Relaxed structures: Rb2TiSb2

In Rb2TiSb2, a fraction x of the Ti atoms was replaced by Zr. Every composition used one cell of 10 atoms with 2 of these sites, and the atoms and the lattice relaxed.

Rb2TiSb2 (Ibam), relaxed in PBEsol:
{"group": "Ibam", "cell": {"a": 7.705, "b": 14.774, "c": 6.929}, "sites": [["Rb", "8j", 0.1614, 0.3513, 0.5], ["Sb", "8j", 0.1777, 0.1015, 0.5], ["Ti", "4a", 0, 0, 0.25]]}

Rb2TiSb2 (Ibam), relaxed in r2SCAN:
{"group": "Ibam", "cell": {"a": 7.84, "b": 14.922, "c": 7.021}, "sites": [["Rb", "8j", 0.1601, 0.3509, 0.5], ["Sb", "8j", 0.1781, 0.0995, 0.5], ["Ti", "4a", 0, 0, 0.25]]}

Rb4ZrTiSb4 (I222), relaxed in PBEsol:
{"group": "I222", "cell": {"a": 7.084, "b": 7.775, "c": 14.817}, "sites": [["Rb", "8k", 0.2484, 0.1599, 0.3505], ["Sb", "8k", 0.2384, 0.1836, 0.1024], ["Ti", "2a", 0, 0, 0], ["Zr", "2b", 0, 0.5, 0.5]]}

Rb4ZrTiSb4 (I222), relaxed in r2SCAN:
{"group": "I222", "cell": {"a": 7.172, "b": 7.923, "c": 14.962}, "sites": [["Rb", "8k", 0.249, 0.1577, 0.3501], ["Sb", "8k", 0.2385, 0.1838, 0.1005], ["Ti", "2a", 0, 0, 0], ["Zr", "2b", 0, 0.5, 0.5]]}

Rb2ZrSb2 (Ibam), relaxed in PBEsol:
{"group": "Ibam", "cell": {"a": 7.877, "b": 14.838, "c": 7.225}, "sites": [["Rb", "8j", 0.1579, 0.3497, 0.5], ["Sb", "8j", 0.1907, 0.1028, 0.5], ["Zr", "4a", 0, 0, 0.25]]}

Rb2ZrSb2 (Ibam), relaxed in r2SCAN:
{"group": "Ibam", "cell": {"a": 8.02, "b": 15.0, "c": 7.315}, "sites": [["Rb", "8j", 0.1553, 0.3495, 0.5], ["Sb", "8j", 0.1894, 0.1015, 0.5], ["Zr", "4a", 0, 0, 0.25]]}
